Relaxed surfaces of ThAg35 (P-6m2)

Miller indices refer to the conventional cell with roughly a = 8.8 Å, c = 9.6 Å. A slab's termination, or an adsorbate's site, needn't be the most stable one. Unless it was free, the lattice is the bulk crystal's, which may come from another functional.

A (0001) slab (70 Ag and 2 Th atoms), relaxed in r2SCAN with the first 36 atoms held:
72
Lattice="8.7722 0 0 -4.3861 7.5969 0 0 0 32.5693" pbc="T T F"
Th 0 0 12.622
Ag 4.386 2.532 12.622
Ag -1.485 2.597 12.622
Ag 1.485 2.597 12.622
Ag -2.879 5.012 12.622
Ag 2.879 5.012 12.622
Ag 0 5.065 12.622
Ag -1.394 7.584 12.622
Ag 1.394 7.584 12.622
Ag 2.915 1.683 15.011
Ag 5.857 1.683 15.011
Ag -1.457 4.224 15.04
Ag 1.457 4.224 15.04
Ag 4.386 4.23 15.011
Ag 0 6.747 15.04
Ag 0 1.75 15.136
Ag -2.871 6.722 15.136
Ag 2.871 6.722 15.136
Ag 0 0 17.434
Ag 2.956 0.023 17.434
Ag 5.816 0.023 17.434
Ag 1.497 2.548 17.434
Ag 4.386 2.532 17.434
Ag 7.275 2.548 17.434
Ag 2.928 5.026 17.434
Ag 5.844 5.026 17.434
Ag 0 5.065 17.434
Ag 0 1.75 19.732
Ag -2.871 6.722 19.732
Ag 2.871 6.722 19.732
Ag -1.457 4.224 19.828
Ag 1.457 4.224 19.828
Ag 0 6.747 19.828
Ag 2.915 1.683 19.857
Ag 5.857 1.683 19.857
Ag 4.386 4.23 19.857
Ag 0 0 7.801
Ag 2.931 0.014 7.822
Ag 5.842 0.014 7.822
Ag 1.477 2.531 7.822
Ag 7.295 2.531 7.822
Ag 2.933 5.052 7.822
Ag 5.839 5.052 7.822
Ag 0 5.065 7.882
Ag 4.386 2.532 7.95
Ag 0 1.739 10.11
Ag -2.88 6.728 10.11
Ag 2.88 6.728 10.11
Ag -1.468 4.217 10.209
Ag 1.468 4.217 10.209
Ag 0 6.76 10.209
Ag 2.9 1.674 10.258
Ag 5.872 1.674 10.258
Ag 4.386 4.249 10.258
Ag 4.386 2.532 22.231
Ag -1.472 2.59 22.183
Ag 1.472 2.59 22.183
Ag -2.879 5.027 22.183
Ag 2.879 5.027 22.183
Ag 0 5.065 22.206
Ag -1.407 7.576 22.183
Ag 1.407 7.576 22.183
Th 0 0 22.536
Ag 2.869 1.657 24.521
Ag 5.903 1.657 24.521
Ag 4.386 4.284 24.521
Ag -1.453 4.226 24.583
Ag 1.453 4.226 24.583
Ag 0 6.742 24.583
Ag 0 1.738 25.025
Ag -2.881 6.728 25.025
Ag 2.881 6.728 25.025

A (0001) slab (70 Ag and 2 Th atoms), relaxed in r2SCAN with the first 36 atoms held:
72
Lattice="8.7722 0 0 -4.3861 7.5969 0 0 0 32.4784" pbc="T T F"
Ag 0 1.75 12.531
Ag -2.871 6.722 12.531
Ag 2.871 6.722 12.531
Ag -1.457 4.224 12.627
Ag 1.457 4.224 12.627
Ag 0 6.747 12.627
Ag 2.915 1.683 12.655
Ag 5.857 1.683 12.655
Ag 4.386 4.23 12.655
Th 0 0 15.045
Ag 4.386 2.532 15.045
Ag -1.485 2.597 15.045
Ag 1.485 2.597 15.045
Ag -2.879 5.012 15.045
Ag 2.879 5.012 15.045
Ag 0 5.065 15.045
Ag -1.394 7.584 15.045
Ag 1.394 7.584 15.045
Ag 2.915 1.683 17.434
Ag 5.857 1.683 17.434
Ag 4.386 4.23 17.434
Ag -1.457 4.224 17.462
Ag 1.457 4.224 17.462
Ag 0 6.747 17.462
Ag 0 1.75 17.558
Ag -2.871 6.722 17.558
Ag 2.871 6.722 17.558
Ag 0 0 19.857
Ag 2.956 0.023 19.857
Ag 5.816 0.023 19.857
Ag 1.497 2.548 19.857
Ag 4.386 2.532 19.857
Ag 7.275 2.548 19.857
Ag 2.928 5.026 19.857
Ag 5.844 5.026 19.857
Ag 0 5.065 19.857
Ag 0 1.685 7.898
Ag 2.93 1.692 7.889
Ag 5.842 1.692 7.889
Ag -1.459 4.222 7.878
Ag 1.459 4.222 7.878
Ag 4.386 4.213 7.889
Ag 0 6.749 7.878
Ag -2.927 6.754 7.898
Ag 2.927 6.754 7.898
Ag 0 0 10.24
Ag 2.943 0.01 10.227
Ag 5.83 0.01 10.227
Ag 1.48 2.543 10.227
Ag 7.292 2.543 10.227
Ag 2.923 5.044 10.227
Ag 5.849 5.044 10.227
Ag 4.386 2.532 10.296
Ag 0 5.065 10.251
Ag 0 1.666 22.242
Ag 2.927 1.69 22.231
Ag 5.845 1.69 22.231
Ag -1.45 4.228 22.204
Ag 1.45 4.228 22.204
Ag 4.386 4.217 22.231
Ag 0 6.739 22.204
Ag -2.943 6.764 22.242
Ag 2.943 6.764 22.242
Ag 2.981 0.004 24.582
Ag 5.791 0.004 24.582
Ag 4.386 2.532 24.646
Ag 1.494 2.58 24.582
Ag 7.278 2.58 24.582
Ag 2.899 5.013 24.582
Ag 5.873 5.013 24.582
Ag 0 5.065 24.613
Th 0 0 25.038

A (10-10) slab (70 Ag and 2 Th atoms), relaxed in r2SCAN with the first 24 atoms held:
72
Lattice="8.7722 0 0 0 9.6238 0 0 0 29.1876" pbc="T T F"
Ag 0 0 12.94
Ag 0 4.812 12.94
Ag 2.879 0 12.992
Ag 5.893 0 12.992
Ag 2.928 4.812 12.978
Ag 5.844 4.812 12.978
Ag 1.457 2.418 13.781
Ag 4.386 2.389 13.774
Ag 7.315 2.418 13.781
Ag 1.457 7.206 13.781
Ag 4.386 7.235 13.774
Ag 7.315 7.206 13.781
Ag 1.485 0 15.407
Ag 7.287 0 15.407
Ag 4.386 0 15.472
Ag 1.497 4.812 15.456
Ag 4.386 4.812 15.472
Ag 7.275 4.812 15.456
Ag 2.915 2.389 16.321
Ag 5.857 2.389 16.321
Ag 0 2.514 16.254
Ag 0 7.11 16.254
Ag 2.915 7.235 16.321
Ag 5.857 7.235 16.321
Ag 2.878 0 7.623
Ag 5.894 0 7.623
Ag 0 0 8.04
Ag 2.882 4.812 8.026
Ag 5.89 4.812 8.026
Ag 0 4.812 8.077
Ag 4.386 2.438 8.294
Ag 4.386 7.186 8.294
Ag 1.523 2.362 8.73
Ag 7.25 2.362 8.73
Ag 1.523 7.262 8.73
Ag 7.25 7.262 8.73
Th 4.386 0 10.196
Ag 4.386 4.812 10.421
Ag 1.415 0 10.468
Ag 7.357 0 10.468
Ag 1.457 4.812 10.46
Ag 7.315 4.812 10.46
Ag 0 2.415 11.248
Ag 0 7.209 11.248
Ag 2.9 2.474 11.3
Ag 5.872 2.474 11.3
Ag 2.9 7.15 11.3
Ag 5.872 7.15 11.3
Ag 2.975 0 17.995
Ag 5.797 0 17.995
Ag 0 4.812 17.976
Ag 2.975 4.812 17.952
Ag 5.797 4.812 17.952
Th 0 0 18.289
Ag 4.386 2.386 18.802
Ag 1.546 2.548 18.79
Ag 7.227 2.548 18.79
Ag 1.546 7.076 18.79
Ag 7.227 7.076 18.79
Ag 4.386 7.238 18.802
Ag 4.386 4.812 20.513
Ag 4.386 0 20.594
Ag 1.453 4.812 20.591
Ag 7.319 4.812 20.591
Ag 1.544 0 20.956
Ag 7.228 0 20.956
Ag 0 2.358 21.12
Ag 0 7.266 21.12
Ag 2.951 2.438 21.235
Ag 5.821 2.438 21.235
Ag 2.951 7.186 21.235
Ag 5.821 7.186 21.235

A (20-21) slab (105 Ag and 3 Th atoms), relaxed in r2SCAN with the first 40 atoms held:
108
Lattice="8.7722 0 0 4.3861 20.6926 0 0 0 25.8619" pbc="T T F"
Ag 8.772 0.757 10.949
Ag 2.928 0.743 10.985
Ag 5.844 0.743 10.985
Ag 4.386 13.419 11.343
Ag 7.302 13.51 11.451
Ag 10.243 13.51 11.451
Ag 8.772 16.044 11.538
Ag 5.871 16.068 11.478
Ag 11.673 16.068 11.478
Ag 8.772 8.099 12.039
Ag 2.871 8.18 12.097
Ag 5.902 8.18 12.097
Ag 4.386 10.639 12.127
Ag 7.342 10.647 12.106
Ag 10.203 10.647 12.106
Ag 1.457 2.675 12.611
Ag 4.386 2.704 12.615
Ag 7.315 2.675 12.611
Ag 8.772 5.233 12.716
Ag 2.879 5.214 12.765
Ag 5.893 5.214 12.765
Ag 7.302 17.955 13.205
Ag 10.243 17.955 13.205
Ag 4.386 18.095 13.189
Ag 5.884 20.526 13.29
Ag 8.772 20.52 13.305
Ag 11.661 20.526 13.29
Ag 2.871 12.455 13.785
Ag 5.902 12.455 13.785
Ag 8.772 12.553 13.797
Th 4.386 15.114 13.894
Ag 7.378 15.11 13.906
Ag 10.167 15.11 13.906
Ag 4.386 7.149 14.369
Ag 7.315 7.173 14.386
Ag 10.229 7.173 14.386
Ag 2.928 9.695 14.519
Ag 5.844 9.695 14.519
Ag 8.772 9.709 14.483
Ag 8.772 1.678 14.876
Ag 4.386 4.495 7.789
Ag 2.906 7.205 7.83
Ag 5.866 7.205 7.83
Ag 1.528 4.645 8.089
Ag 7.244 4.645 8.089
Ag 8.772 7.089 8.189
Ag 1.449 1.693 8.616
Ag 4.386 1.676 8.629
Ag 7.323 1.693 8.616
Ag 4.386 19.865 8.599
Ag 7.318 19.881 8.62
Ag 10.226 19.881 8.62
Ag 5.859 14.477 9.147
Ag 11.685 14.477 9.147
Ag 8.772 14.459 9.189
Ag 4.386 17.001 9.161
Ag 7.32 17.004 9.161
Ag 10.224 17.004 9.161
Ag 4.386 9.229 9.441
Ag 7.267 9.042 9.659
Ag 10.277 9.042 9.659
Ag 2.881 11.616 9.756
Ag 5.891 11.616 9.756
Ag 8.772 11.585 9.8
Th 4.386 6.249 10.23
Ag 2.907 3.514 10.274
Ag 5.866 3.514 10.274
Ag 8.772 3.595 10.267
Ag 1.415 6.195 10.466
Ag 7.358 6.195 10.466
Ag 5.848 18.878 10.841
Ag 11.696 18.878 10.841
Ag 8.772 18.872 10.874
Ag 2.931 1.76 14.924
Ag 5.841 1.76 14.924
Ag 4.386 4.329 15.04
Ag 1.427 4.261 15.068
Ag 7.345 4.261 15.068
Ag 8.772 17.046 15.487
Ag 5.916 17.176 15.537
Ag 11.628 17.176 15.537
Ag 4.386 19.642 15.646
Ag 7.335 19.66 15.633
Ag 10.21 19.66 15.633
Ag 4.386 11.616 16.097
Ag 7.338 11.584 16.143
Ag 10.207 11.584 16.143
Ag 8.772 14.119 16.306
Ag 5.913 14.059 16.39
Ag 11.631 14.059 16.39
Ag 2.895 6.144 16.735
Ag 5.877 6.144 16.735
Ag 8.772 6.334 16.663
Ag 4.386 8.667 16.741
Ag 7.297 8.754 16.759
Ag 10.247 8.754 16.759
Ag 1.469 0.809 17.299
Ag 4.386 0.796 17.341
Ag 7.303 0.809 17.299
Ag 2.988 3.289 17.32
Ag 5.784 3.289 17.32
Ag 4.386 16.145 17.634
Th 8.772 3.511 17.709
Ag 7.327 16.157 17.76
Ag 10.217 16.157 17.76
Ag 8.772 18.64 17.866
Ag 5.855 18.675 17.929
Ag 11.689 18.675 17.929

A (10-11) slab (70 Ag and 2 Th atoms), relaxed in r2SCAN with the first 30 atoms held:
72
Lattice="8.7722 0 0 4.3861 12.261 0 0 0 27.4955" pbc="T T F"
Ag 5.884 8.203 11.722
Ag 8.772 8.193 11.735
Ag 11.661 8.203 11.722
Ag 5.843 11.12 11.891
Ag 8.772 11.147 11.903
Ag 11.702 11.12 11.891
Ag 8.772 1.278 12.729
Ag 2.879 1.245 12.77
Ag 5.893 1.245 12.77
Ag 8.772 4.218 12.906
Ag 2.871 4.278 12.985
Ag 5.902 4.278 12.985
Ag 4.386 6.624 13.723
Ag 7.342 6.638 13.705
Ag 10.203 6.638 13.705
Ag 4.386 9.512 13.773
Ag 7.302 9.568 13.902
Ag 10.243 9.568 13.902
Ag 5.871 12.01 14.665
Ag 8.772 11.97 14.716
Ag 11.673 12.01 14.665
Ag 4.386 2.636 14.864
Ag 1.457 2.654 14.887
Ag 7.315 2.654 14.887
Ag 2.928 5.031 15.741
Ag 5.844 5.031 15.741
Ag 8.772 5.055 15.71
Ag 2.871 7.886 15.833
Ag 5.902 7.886 15.833
Ag 8.772 7.976 15.873
Ag 4.391 2.109 7.725
Ag 1.589 2.156 8.223
Ag 7.189 2.157 8.223
Ag 2.926 4.636 8.55
Ag 5.849 4.634 8.551
Ag 8.775 4.444 8.834
Ag 8.772 7.294 9.031
Ag 2.932 7.416 9.007
Ag 5.838 7.414 9.009
Ag 2.91 0.207 9.744
Ag 5.871 0.208 9.744
Ag 7.33 9.689 9.783
Ag 10.213 9.69 9.781
Ag 4.386 9.785 9.788
Ag 8.774 0.406 9.896
Th 4.387 2.802 10.56
Ag 1.406 2.84 10.877
Ag 7.367 2.84 10.879
Ag 7.272 5.738 10.896
Ag 10.271 5.738 10.897
Ag 4.387 5.859 10.922
Ag 7.359 10.385 16.715
Ag 10.174 10.383 16.716
Ag 2.895 1.033 16.82
Ag 5.879 1.031 16.82
Ag 8.775 1.19 16.762
Th 4.378 10.385 16.787
Ag 1.463 3.548 17.728
Ag 4.385 3.497 17.666
Ag 7.311 3.547 17.728
Ag 7.328 6.406 17.845
Ag 10.215 6.406 17.845
Ag 4.382 6.464 17.828
Ag 8.769 8.802 18.616
Ag 5.893 8.723 18.806
Ag 11.644 8.722 18.809
Ag 8.769 11.714 18.819
Ag 5.908 11.611 19.115
Ag 11.628 11.611 19.116
Ag 8.772 1.726 19.425
Ag 2.93 1.832 19.464
Ag 5.837 1.833 19.46
